Relaxed crystal structures

K2FeS2F (P-3m1), relaxed in r2SCAN:
{"group": "P-3m1", "cell": {"a": 3.7, "c": 20.487}, "sites": [["K", "1a", 0, 0, 0], ["K", "1b", 0, 0, 0.5], ["K", "2d", "1/3", "2/3", 0.1524], ["Fe", "2d", "1/3", "2/3", 0.6738], ["S", "2c", 0, 0, 0.2632], ["S", "2d", "1/3", "2/3", 0.3892], ["F", "2d", "1/3", "2/3", 0.9238]]}

KFeS2 (P21/c), relaxed in r2SCAN:
{"group": "P2_1/c", "cell": {"a": 7.394, "b": 9.71, "c": 6.625, "beta": 121.41}, "sites": [["K", "4e", 0.3252, 0.6057, 0.191], ["Fe", "4e", 0.0862, 0.1291, 1.0033], ["S", "4e", 0.2564, 0.9309, 0.1686], ["S", "4e", 0.1747, 0.3091, 0.2433]]}

KFeS2 (R-3c), relaxed in r2SCAN:
{"group": "R-3c", "cell": {"a": 6.413, "c": 34.022}, "sites": [["K", "12c", 0, 0, 0.1783], ["Fe", "12c", 0, 0, 0.0647], ["S", "6b", 0, 0, 0], ["S", "18e", 0.3353, 0, 0.25]]}

KFeS2 (P21/c), relaxed in r2SCAN:
{"group": "P2_1/c", "cell": {"a": 6.34, "b": 6.405, "c": 10.355, "beta": 110.1}, "sites": [["K", "4e", 0.3498, 0.4234, 0.1427], ["Fe", "4e", -0.0039, -0.0553, 0.1294], ["S", "4e", 0.2746, 0.9072, 0.0444], ["S", "4e", 0.1207, 0.1347, 0.3214]]}

KFeS2 (C2/c), relaxed in HSE06:
{"group": "C2/c", "cell": {"a": 7.311, "b": 11.395, "c": 5.563, "beta": 114.29}, "sites": [["K", "4e", 0, 0.358, 0.25], ["Fe", "4e", 0, 0.9952, 0.25], ["S", "8f", 0.192, 0.1076, 0.1119]]}

KFeSe2 (P21/c), relaxed in r2SCAN:
{"group": "P2_1/c", "cell": {"a": 7.685, "b": 10.235, "c": 6.881, "beta": 122.81}, "sites": [["K", "4e", 0.322, 0.6105, 0.2023], ["Fe", "4e", 0.087, 0.127, 0.0054], ["Se", "4e", 0.2675, 0.9309, 0.1845], ["Se", "4e", 0.1828, 0.313, 0.2444]]}
